Relaxed crystal structures

AlSbTe (Pnma), relaxed in r2SCAN+rVV10:
{"group": "Pnma", "cell": {"a": 16.38, "b": 4.153, "c": 5.447}, "sites": [["Sb", "4c", 0.0353, 0.25, 0.1494], ["Al", "4c", 0.1714, 0.25, 0.8745], ["Te", "4c", 0.3217, 0.25, 0.064]]}
